Relaxed structures from a DFT study of interstitial H near the interface of orthorhombic Hf0.5Zr0.5O2(100) on amorphous SiO2

They can include metastable forms and reference structures, such as a clean host or a free molecule. Learned potentials proposed many of the starting structures, and made any amorphous part.

A periodic cell (HHf25O174Si37Zr25, net moment 1 μB), relaxed in r2SCAN:
262
Lattice="11.3069 0 0 0.0483 11.343 0 0 0 25.8547" pbc="T T T"
O 9.678 7.987 0.001
O 11.177 10.268 0.029
O 6.723 1.063 0.147
O 2.867 6.007 0.142
O 4.936 7.651 0.221
O 9.3 1.874 0.271
O 0.34 6.781 0.3
O 7.256 8.84 0.251
O 4.87 4.112 0.384
O 2.436 10.92 0.367
Zr 9.108 4.117 0.937
Hf 1.089 4.976 0.947
Zr 2.413 1.839 0.951
Hf 3.549 9.303 1.062
Zr 11.288 8.602 1.186
Hf 5.903 2.775 1.346
Zr 4.637 5.835 1.282
Zr 6.828 10.695 1.271
Hf 10.458 0.608 1.432
Hf 8.223 7.395 1.394
O 8.792 10.736 1.732
O 4.247 1.589 1.767
O 10.912 3.679 1.814
O 6.59 6.19 1.841
O 1.858 8.438 1.867
O 7.682 3.315 2.415
O 2.02 3.406 2.431
O 5.317 10.081 2.404
O 0.933 1.084 2.456
O 3.191 5.58 2.641
O 8.891 5.605 2.571
O 9.906 7.923 2.553
O 6.478 1.02 2.732
O 4.157 7.912 2.652
O 11.031 10.233 2.68
O 0.692 6.12 2.917
O 5.281 4.03 2.985
O 7.48 8.667 2.962
O 3.008 10.715 3.015
O 9.781 1.615 3.101
Zr 4.595 0.506 3.617
Zr 0.256 2.849 3.613
Zr 7.056 5.113 3.64
Zr 2.42 7.327 3.615
Zr 9.265 9.696 3.719
Hf 7.943 1.812 4.012
Hf 3.423 4.077 4.005
Hf 10.301 6.299 4.007
Hf 5.645 8.588 3.961
Hf 1.254 10.881 3.978
O 3.485 1.984 4.438
O 10.326 4.237 4.502
O 5.817 6.528 4.452
O 1.232 8.79 4.481
O 8.081 11.097 4.515
O 0.502 1.281 5.033
O 7.291 3.555 5.049
O 5.059 10.338 5.039
O 2.748 5.809 5.106
O 9.566 8.092 5.051
O 1.673 3.553 5.217
O 8.467 5.829 5.209
O 6.178 1.295 5.316
O 3.938 8.078 5.253
O 10.711 10.384 5.269
O 4.679 4.247 5.699
O 0.18 6.52 5.705
O 6.955 8.81 5.672
O 2.469 11.074 5.706
O 9.16 2.009 5.751
Zr 2.31 1.801 6.284
Zr 9.105 4.081 6.295
Zr 4.572 6.339 6.276
Zr 0.07 8.634 6.268
Zr 6.851 10.897 6.29
Hf 10.366 0.635 6.616
Hf 1.359 5.127 6.643
Hf 8.123 7.427 6.584
Hf 3.65 9.678 6.614
Hf 5.856 2.875 6.655
O 6.433 6.23 7.092
O 1.927 8.54 7.105
O 4.146 1.725 7.156
O 10.944 3.969 7.155
O 8.684 10.824 7.157
O 0.831 1.136 7.613
O 9.894 7.956 7.637
O 7.624 3.436 7.715
O 3.136 5.659 7.675
O 5.416 10.226 7.687
O 8.783 5.693 7.838
O 11.041 10.224 7.839
O 1.993 3.399 7.914
O 4.279 7.977 7.859
O 6.523 1.167 7.963
O 0.747 6.262 8.332
O 7.518 8.556 8.326
O 3.054 10.803 8.349
O 9.753 1.747 8.418
O 5.236 3.976 8.402
Zr 6.942 5.221 8.902
Zr 2.49 7.424 8.854
Zr 9.22 9.746 8.892
Zr 4.727 0.636 8.972
Zr 0.183 2.891 8.962
Hf 10.21 6.435 9.18
Hf 1.22 10.87 9.161
Hf 7.926 1.921 9.34
Hf 3.419 4.019 9.343
Hf 5.71 8.715 9.279
O 1.217 8.781 9.645
O 5.708 6.635 9.671
O 10.3 4.375 9.823
O 3.509 1.969 9.879
O 8.222 11.258 9.93
O 0.572 1.238 10.148
O 9.615 8.164 10.232
O 2.745 5.834 10.251
O 7.296 3.701 10.409
O 8.414 5.987 10.4
O 5.051 10.438 10.355
O 10.71 10.391 10.393
O 3.889 8.201 10.523
O 6.173 1.448 10.637
O 1.569 3.59 10.588
O 7.018 8.966 10.936
O 4.685 4.323 11.04
O 0.06 6.594 11.011
O 9.165 2.207 11.143
O 2.293 10.837 11.057
Zr 4.483 6.397 11.438
Zr 9.037 4.282 11.494
Zr 0.194 8.699 11.459
Zr 2.204 1.611 11.564
Hf 10.081 0.463 11.694
Zr 6.778 10.975 11.689
Hf 1.251 5.275 11.829
Hf 8.254 7.573 11.818
Hf 5.89 3.054 12.099
O 6.414 6.394 12.147
Hf 3.489 9.568 12.073
O 1.912 8.377 12.336
O 10.876 4.027 12.517
O 8.509 11.14 12.575
O 0.269 1.513 12.7
O 3.015 5.846 12.821
O 9.905 8.22 12.864
O 8.795 5.828 12.998
O 11.021 10.362 13.002
O 3.383 0.845 13.105
O 6.058 1.271 13.142
O 5.179 10.368 13.137
O 7.448 3.826 13.236
O 4.64 7.767 13.16
O 1.907 3.337 13.293
Si 0.294 2.931 13.439
O 7.315 8.318 13.517
O 4.544 3.429 13.599
Si 6.129 7.269 13.556
Si 4.8 0.49 13.816
O 0.809 5.917 13.766
Si 10.306 9.305 14.014
Si 7.819 5.174 14.144
Si 2.292 6.164 14.301
O 2.614 9.96 14.301
Si 3.176 3.551 14.402
H 2.339 10.888 14.366
O 6.501 6.057 14.613
O 11.075 2.77 14.911
O 0.245 8.697 14.857
O 9.169 9.624 15.119
O 2.912 4.944 15.178
O 2.564 7.504 15.166
Si 1.779 8.897 15.272
O 4.76 0.668 15.449
O 2.872 2.387 15.498
O 8.694 4.997 15.494
O 0.404 0.317 15.971
Si 11.104 1.806 16.202
Si 4.112 1.85 16.389
O 9.495 7.374 16.463
O 9.553 1.587 16.597
O 5.08 3.156 16.553
Si 9.162 8.962 16.615
Si 9.406 5.78 16.732
O 1.702 9.535 16.77
O 10.812 5.032 17.057
Si 0.479 10.533 17.177
O 0.585 2.655 17.328
O 7.52 3.057 17.34
O 7.734 9.157 17.404
O 10.378 9.738 17.388
Si 6.062 3.568 17.772
O 3.667 1.415 17.892
Si 8.737 2.162 17.865
Si 11.107 3.831 18.123
O 8.641 5.569 18.125
O 6.106 5.144 18.167
O 0.704 0.059 18.512
O 8.15 0.905 18.672
O 9.765 3.097 18.71
Si 7.051 8.914 18.884
Si 7.343 5.809 19.019
O 5.582 2.725 19.065
O 5.441 9.057 19.181
O 0.691 4.346 19.337
O 7.304 7.384 19.285
Si 4.255 1.85 19.362
O 1.304 6.912 19.687
O 7.772 9.947 19.895
Si 8.437 0.042 20.001
O 0.599 9.391 20.009
Si 0.294 10.96 20.003
O 4.695 0.526 20.149
O 10.046 11.187 20.223
O 3.303 2.672 20.402
O 7.485 5.072 20.442
Si 1.177 5.45 20.377
O 3.094 8.737 20.453
Si 1.556 8.249 20.572
Si 4.702 8.796 20.625
O 2.64 5.111 20.94
O 1.004 0.451 21.135
O 7.912 0.891 21.242
O 5.09 4.377 21.203
Si 3.58 3.919 21.441
O 5.216 7.441 21.351
Si 4.686 0.159 21.733
Si 6.59 4.624 21.71
O 0.179 5.542 21.651
O 5.099 9.939 21.709
O 1.025 7.976 22.082
O 7.218 3.261 22.279
O 3.256 0.389 22.384
Si 7.216 1.665 22.439
Si 1.691 0.656 22.569
O 5.718 1.077 22.572
Si 0.438 6.643 22.821
O 6.507 5.77 22.852
Si 5.472 7.021 22.9
O 3.391 3.678 23.037
O 1.406 2.143 23.142
O 4.088 6.681 23.643
O 10.387 6.776 23.675
O 6.174 8.223 23.749
O 1.206 10.928 23.67
O 8.087 1.383 23.777
O 1.613 6.232 23.833
Si 2.515 2.855 24.134
Si 2.823 6.953 24.655
O 3.308 1.729 24.959
O 2.659 8.483 25.149
Si 7.923 1.897 25.276
Si 10.185 6.443 25.266
Si 5.874 8.679 25.253
Si 1.127 11.1 25.26
O 1.871 3.587 25.483
O 10.683 4.797 25.515
O 7.433 3.402 25.625
O 5.201 10.106 25.63
O 0.583 1.228 25.779
O 8.635 5.897 25.807

A periodic cell (HHf25O174Si37Zr25, charge +1), relaxed in r2SCAN:
262
Lattice="11.3069 0 0 0.0483 11.343 0 0 0 25.8547" pbc="T T T"
O 11.175 10.276 0.032
O 6.721 1.065 0.158
O 2.856 6.009 0.161
O 4.931 7.655 0.218
O 7.252 8.839 0.244
O 9.298 1.879 0.281
O 0.325 6.776 0.307
O 4.866 4.111 0.395
O 2.436 10.921 0.367
Zr 2.417 1.843 0.94
Zr 9.104 4.116 0.93
Hf 1.077 4.968 0.926
Hf 3.545 9.295 1.037
Zr 11.285 8.605 1.175
Hf 5.906 2.774 1.348
Zr 4.636 5.84 1.278
Zr 6.827 10.69 1.263
Hf 10.46 0.611 1.429
Hf 8.222 7.399 1.385
O 8.793 10.738 1.736
O 4.248 1.592 1.771
O 10.909 3.683 1.817
O 6.587 6.197 1.846
O 1.852 8.447 1.872
O 7.685 3.32 2.419
O 2.025 3.416 2.434
O 5.311 10.09 2.396
O 0.934 1.091 2.458
O 9.905 7.927 2.546
O 8.893 5.609 2.571
O 4.156 7.923 2.645
O 6.484 1.021 2.744
O 3.216 5.591 2.663
O 11.033 10.236 2.688
O 0.701 6.125 2.925
O 5.288 4.023 3
O 7.479 8.683 2.955
O 3.005 10.728 3.032
O 9.784 1.619 3.107
Zr 4.591 0.512 3.608
Zr 0.262 2.853 3.605
Zr 7.058 5.116 3.632
Zr 2.417 7.334 3.602
Zr 9.265 9.699 3.711
Hf 5.642 8.601 3.943
Hf 7.948 1.817 4.009
Hf 3.428 4.081 4.007
Hf 10.305 6.304 3.995
Hf 1.251 10.888 3.978
O 3.493 1.991 4.456
O 10.33 4.242 4.506
O 5.821 6.539 4.456
O 1.238 8.797 4.494
O 8.099 11.106 4.53
O 0.505 1.288 5.036
O 9.573 8.095 5.042
O 5.067 10.347 5.029
O 7.298 3.56 5.054
O 2.755 5.821 5.12
O 1.677 3.562 5.229
O 8.467 5.835 5.207
O 3.939 8.096 5.25
O 6.187 1.301 5.34
O 10.716 10.384 5.294
O 4.689 4.259 5.71
O 0.184 6.526 5.71
O 6.964 8.822 5.662
O 2.471 11.089 5.72
O 9.169 2.019 5.761
Zr 2.308 1.808 6.281
Zr 9.113 4.087 6.278
Zr 4.586 6.357 6.255
Zr 0.08 8.63 6.267
Zr 6.864 10.894 6.281
Hf 10.365 0.638 6.617
Hf 5.863 2.887 6.65
Hf 1.375 5.143 6.641
Hf 8.128 7.438 6.564
Hf 3.655 9.694 6.598
O 6.434 6.245 7.098
O 1.937 8.566 7.122
O 4.144 1.746 7.186
O 10.956 3.998 7.163
O 8.681 10.844 7.194
O 0.828 1.136 7.61
O 9.891 7.962 7.624
O 7.624 3.45 7.719
O 3.162 5.666 7.695
O 5.405 10.253 7.665
O 8.778 5.697 7.827
O 4.299 7.996 7.848
O 2.002 3.407 7.938
O 11.024 10.232 7.888
O 6.538 1.171 7.997
O 0.77 6.286 8.336
O 7.521 8.586 8.312
O 9.768 1.787 8.426
O 5.248 3.97 8.424
O 3.063 10.828 8.387
Zr 0.179 2.905 8.941
Zr 6.939 5.248 8.9
Zr 2.54 7.439 8.851
Zr 9.209 9.75 8.911
Zr 4.749 0.658 8.96
Hf 10.212 6.413 9.129
Hf 1.222 10.851 9.166
Hf 7.93 1.984 9.338
Hf 3.436 4.069 9.334
Hf 5.708 8.741 9.271
O 1.245 8.781 9.64
O 5.699 6.646 9.677
O 10.3 4.373 9.81
O 8.318 0.003 10.004
O 3.542 1.998 9.983
O 0.615 1.233 10.126
O 9.642 8.139 10.195
O 2.74 5.851 10.265
O 5.17 10.49 10.278
O 7.307 3.748 10.421
O 8.412 6.019 10.396
O 3.901 8.242 10.545
O 10.753 10.356 10.506
O 6.211 1.489 10.65
O 1.612 3.565 10.632
O 7.089 9.024 10.886
O 11.327 6.528 11.008
O 4.674 4.332 11.057
O 2.284 10.875 11.14
O 9.163 2.273 11.152
Zr 4.476 6.441 11.448
Zr 0.199 8.563 11.381
Zr 2.204 1.597 11.506
Zr 9.051 4.353 11.502
Hf 9.958 0.505 11.634
Zr 6.755 11.013 11.699
Hf 8.252 7.63 11.799
Hf 1.282 5.267 11.862
Hf 5.928 3.099 12.123
O 6.415 6.466 12.144
O 1.858 8.255 12.312
Hf 3.391 9.548 12.303
O 10.876 4.032 12.524
O 0.292 1.52 12.614
O 8.497 11.146 12.611
O 3.042 5.842 12.85
O 9.897 8.458 12.806
O 3.487 1.056 12.978
O 8.83 5.929 13.012
O 5.169 10.447 13.108
O 6.112 1.32 13.16
O 7.478 3.919 13.218
O 4.635 7.82 13.178
O 1.907 3.33 13.277
O 10.945 10.622 13.315
Si 0.293 2.915 13.422
O 7.308 8.404 13.479
O 4.557 3.469 13.596
Si 6.137 7.34 13.557
Si 4.808 0.569 13.801
O 0.82 5.901 13.771
H 0.351 11.075 13.793
Si 10.289 9.303 14.128
O 2.626 9.932 14.148
Si 7.85 5.254 14.154
Si 2.297 6.158 14.331
Si 3.182 3.547 14.403
O 6.534 6.141 14.614
O 0.297 8.709 14.817
O 11.052 2.691 14.874
O 2.897 4.924 15.193
O 2.568 7.488 15.184
Si 1.877 8.951 15.18
O 9.146 9.56 15.214
O 4.762 0.706 15.425
O 2.861 2.379 15.482
O 8.705 5.022 15.499
O 0.352 0.282 15.956
Si 11.058 1.769 16.202
Si 4.095 1.858 16.392
O 9.557 7.343 16.52
O 9.505 1.57 16.586
O 5.046 3.179 16.565
Si 9.21 8.917 16.72
O 1.785 9.563 16.693
Si 9.418 5.753 16.773
O 10.804 4.973 17.075
Si 0.554 10.504 17.164
O 0.551 2.605 17.323
O 7.495 3.067 17.328
O 10.464 9.69 17.417
O 7.792 9.116 17.503
Si 6.04 3.578 17.782
O 3.661 1.403 17.888
Si 8.687 2.141 17.86
Si 11.084 3.772 18.145
O 6.101 5.149 18.197
O 8.634 5.552 18.152
O 0.811 0.011 18.502
O 8.07 0.891 18.659
O 9.733 3.048 18.716
Si 7.071 8.887 18.969
O 5.571 2.717 19.065
Si 7.345 5.789 19.063
O 5.455 9.022 19.204
Si 4.25 1.833 19.361
O 0.668 4.284 19.359
O 7.332 7.358 19.378
O 1.24 6.874 19.677
Si 8.436 0.053 19.99
O 0.558 9.366 20.034
O 7.767 9.952 19.966
Si 0.31 10.943 19.975
O 4.697 0.508 20.143
O 10.06 11.224 20.089
O 3.294 2.655 20.396
Si 1.153 5.413 20.377
O 3.065 8.685 20.399
O 7.49 5.018 20.468
Si 1.525 8.211 20.555
Si 4.665 8.756 20.62
O 2.631 5.1 20.918
O 0.986 0.428 21.135
O 7.987 0.923 21.247
O 5.08 4.362 21.203
Si 3.568 3.908 21.427
O 5.177 7.406 21.357
Si 4.676 0.132 21.725
Si 6.575 4.595 21.73
O 0.174 5.497 21.668
O 5.028 9.9 21.711
O 1.039 7.932 22.08
O 7.181 3.235 22.326
O 3.255 0.417 22.378
Si 7.23 1.637 22.445
Si 1.684 0.65 22.56
O 5.752 1 22.559
Si 0.435 6.612 22.822
O 6.491 5.752 22.863
Si 5.456 7 22.903
O 3.373 3.673 23.025
O 1.387 2.132 23.143
O 4.078 6.663 23.663
O 10.381 6.769 23.671
O 6.164 8.21 23.741
O 1.214 10.919 23.67
O 8.094 1.358 23.791
O 1.597 6.207 23.854
Si 2.502 2.85 24.12
Si 2.808 6.939 24.66
O 3.303 1.733 24.956
O 2.642 8.472 25.153
Si 5.871 8.678 25.24
Si 7.922 1.893 25.279
Si 10.175 6.444 25.259
Si 1.128 11.104 25.256
O 1.863 3.586 25.474
O 10.673 4.793 25.507
O 7.43 3.399 25.628
O 5.199 10.104 25.621
O 0.585 1.23 25.781
O 8.628 5.899 25.808
O 9.672 7.992 25.847

A periodic cell (HHf25O174Si37Zr25, charge +1), relaxed in r2SCAN:
262
Lattice="11.3069 0 0 0.0483 11.343 0 0 0 25.8547" pbc="T T T"
O 11.18 10.283 0.024
O 6.728 1.074 0.16
O 2.868 6.012 0.156
O 4.941 7.659 0.217
O 7.259 8.845 0.248
O 9.303 1.893 0.294
O 0.336 6.782 0.308
O 4.867 4.112 0.404
O 2.44 10.921 0.364
Zr 2.423 1.846 0.943
Zr 9.112 4.125 0.939
Hf 1.088 4.976 0.931
Hf 3.549 9.295 1.032
Zr 11.291 8.613 1.171
Zr 4.641 5.845 1.279
Zr 6.83 10.697 1.264
Hf 10.467 0.616 1.429
Hf 5.911 2.78 1.358
Hf 8.229 7.403 1.387
O 8.797 10.741 1.738
O 4.253 1.594 1.777
O 10.917 3.691 1.824
O 6.594 6.198 1.849
O 1.858 8.449 1.873
O 7.691 3.325 2.431
O 2.031 3.415 2.444
O 5.321 10.092 2.402
O 0.937 1.095 2.458
O 9.913 7.932 2.547
O 8.897 5.614 2.577
O 4.162 7.925 2.646
O 6.488 1.027 2.747
O 3.217 5.591 2.661
O 11.041 10.238 2.68
O 0.705 6.128 2.93
O 5.292 4.025 3.01
O 7.485 8.677 2.963
O 3.011 10.732 3.031
O 9.789 1.62 3.112
Zr 4.598 0.513 3.612
Zr 0.265 2.859 3.608
Zr 7.06 5.121 3.638
Zr 2.424 7.335 3.602
Zr 9.269 9.705 3.706
Hf 5.648 8.598 3.948
Hf 7.952 1.821 4.014
Hf 3.432 4.083 4.012
Hf 10.308 6.308 3.998
Hf 1.258 10.891 3.973
O 3.5 1.991 4.466
O 10.333 4.248 4.513
O 5.818 6.537 4.462
O 1.245 8.799 4.496
O 8.095 11.107 4.529
O 0.513 1.289 5.032
O 5.069 10.345 5.034
O 7.3 3.565 5.064
O 2.755 5.82 5.121
O 9.575 8.099 5.05
O 1.681 3.561 5.237
O 8.468 5.841 5.212
O 6.184 1.302 5.346
O 3.941 8.092 5.256
O 10.712 10.391 5.27
O 4.689 4.257 5.719
O 0.184 6.527 5.716
O 6.963 8.819 5.674
O 2.476 11.086 5.722
O 9.172 2.025 5.764
Zr 2.312 1.805 6.283
Zr 9.108 4.096 6.284
Zr 4.582 6.353 6.268
Zr 0.079 8.638 6.257
Zr 6.861 10.894 6.283
Hf 10.375 0.641 6.598
Hf 1.369 5.144 6.643
Hf 8.132 7.437 6.577
Hf 3.66 9.686 6.603
Hf 5.866 2.888 6.661
O 6.439 6.243 7.103
O 1.93 8.572 7.132
O 4.14 1.754 7.215
O 10.955 3.979 7.164
O 8.686 10.851 7.184
O 0.826 1.137 7.601
O 9.894 7.972 7.646
O 7.633 3.44 7.728
O 3.149 5.661 7.693
O 5.409 10.247 7.673
O 8.792 5.701 7.838
O 11.05 10.225 7.829
O 4.283 7.989 7.861
O 6.537 1.163 7.998
O 1.999 3.397 7.95
O 0.753 6.28 8.341
O 7.523 8.584 8.33
O 9.778 1.754 8.444
O 5.246 3.973 8.423
O 3.073 10.835 8.382
Zr 0.164 2.914 8.937
Zr 6.953 5.239 8.901
Zr 2.499 7.444 8.865
Zr 9.234 9.76 8.883
Zr 4.752 0.649 8.968
Hf 1.227 10.838 9.134
Hf 10.21 6.45 9.177
Hf 3.428 4.071 9.326
Hf 5.712 8.719 9.274
Hf 7.939 1.945 9.354
O 5.704 6.633 9.675
O 1.226 8.8 9.67
O 10.312 4.383 9.826
O 8.305 11.289 10.017
O 0.691 1.243 10.106
O 3.574 1.996 10.065
O 9.608 8.188 10.244
O 2.727 5.834 10.25
O 5.129 10.465 10.288
O 7.302 3.722 10.415
O 8.413 6.004 10.4
O 10.735 10.424 10.377
O 3.884 8.208 10.533
O 6.209 1.465 10.642
O 1.6 3.564 10.638
O 7.014 8.971 10.95
O 4.679 4.33 11.039
O 11.314 6.58 11.019
O 9.166 2.233 11.157
O 2.339 10.9 11.155
Zr 4.468 6.402 11.434
Zr 2.139 1.616 11.482
Zr 9.042 4.307 11.502
Zr 0.126 8.697 11.458
Hf 9.942 0.422 11.69
Zr 6.731 10.965 11.691
Hf 8.237 7.577 11.839
Hf 1.223 5.292 11.855
Hf 5.908 3.077 12.079
O 6.391 6.398 12.154
Hf 3.401 9.458 12.227
O 1.838 8.257 12.291
O 10.862 4.018 12.523
O 0.246 1.496 12.602
O 8.422 11.165 12.654
O 3.012 5.822 12.823
O 9.88 8.204 12.891
O 8.768 5.824 13.006
O 10.95 10.354 12.961
O 5.971 1.288 13.116
O 5.14 10.395 13.143
O 7.423 3.826 13.245
O 4.618 7.773 13.16
O 3.267 0.845 13.323
O 1.869 3.258 13.295
Si 0.247 2.88 13.422
O 4.452 3.342 13.509
O 7.284 8.32 13.53
Si 6.107 7.265 13.569
H 2.698 0.139 13.792
O 0.807 5.875 13.778
Si 4.824 0.477 13.904
Si 10.318 9.296 14.036
O 2.649 9.933 14.133
Si 7.799 5.172 14.163
Si 2.291 6.146 14.313
Si 3.14 3.506 14.402
O 6.468 6.046 14.616
O 0.299 8.719 14.81
O 10.99 2.679 14.87
O 2.568 7.49 15.144
O 9.195 9.62 15.148
O 2.909 4.906 15.164
Si 1.864 8.954 15.156
O 4.809 0.688 15.511
O 2.872 2.367 15.527
O 8.676 4.997 15.501
O 0.36 0.295 15.962
Si 11.04 1.761 16.204
Si 4.114 1.874 16.436
O 9.52 7.362 16.441
O 9.496 1.554 16.622
O 5.059 3.199 16.563
Si 9.22 8.95 16.644
Si 9.41 5.777 16.736
O 1.804 9.57 16.669
O 10.805 5.009 17.039
Si 0.563 10.501 17.143
O 0.539 2.63 17.301
O 7.5 3.097 17.324
O 7.803 9.153 17.448
O 10.475 9.681 17.39
Si 6.051 3.619 17.779
O 3.679 1.43 17.929
Si 8.688 2.176 17.875
Si 11.088 3.813 18.115
O 8.65 5.59 18.133
O 6.112 5.193 18.17
O 0.891 11.332 18.492
O 8.044 0.961 18.704
O 9.739 3.099 18.705
Si 7.092 8.924 18.921
Si 7.358 5.828 19.038
O 5.576 2.78 19.074
O 5.476 9.061 19.188
O 0.683 4.331 19.321
O 7.345 7.397 19.342
Si 4.278 1.872 19.391
O 1.273 6.908 19.677
O 7.803 9.97 19.926
Si 8.451 0.077 19.991
Si 0.327 10.961 19.966
O 0.554 9.383 20.074
O 10.08 11.277 20.052
O 4.756 0.554 20.166
O 3.308 2.671 20.427
O 7.488 5.054 20.443
Si 1.163 5.441 20.361
O 3.087 8.729 20.4
Si 1.55 8.239 20.566
Si 4.692 8.789 20.607
O 2.628 5.113 20.927
O 1.002 0.452 21.126
O 5.082 4.398 21.214
O 8.005 0.888 21.288
O 5.195 7.434 21.345
Si 3.575 3.934 21.446
O 0.175 5.524 21.648
Si 4.705 0.155 21.74
Si 6.589 4.619 21.712
O 5.064 9.926 21.705
O 1.08 7.938 22.093
O 7.2 3.249 22.283
O 3.272 0.422 22.375
Si 7.246 1.654 22.451
Si 1.7 0.663 22.552
O 5.766 1.025 22.592
O 6.514 5.774 22.85
Si 0.452 6.618 22.818
Si 5.47 7.017 22.89
O 3.386 3.698 23.044
O 1.407 2.144 23.142
O 4.092 6.674 23.651
O 10.4 6.775 23.672
O 6.173 8.223 23.739
O 1.225 10.934 23.663
O 8.114 1.401 23.799
O 1.61 6.197 23.852
Si 2.514 2.86 24.127
Si 2.821 6.939 24.651
O 3.312 1.739 24.962
O 2.651 8.471 25.149
Si 5.88 8.683 25.241
Si 1.134 11.111 25.249
Si 7.928 1.911 25.291
Si 10.187 6.449 25.259
O 1.871 3.589 25.484
O 10.682 4.798 25.514
O 7.432 3.413 25.645
O 5.206 10.109 25.624
O 0.59 1.236 25.781
O 8.639 5.905 25.81
O 9.681 7.996 25.847
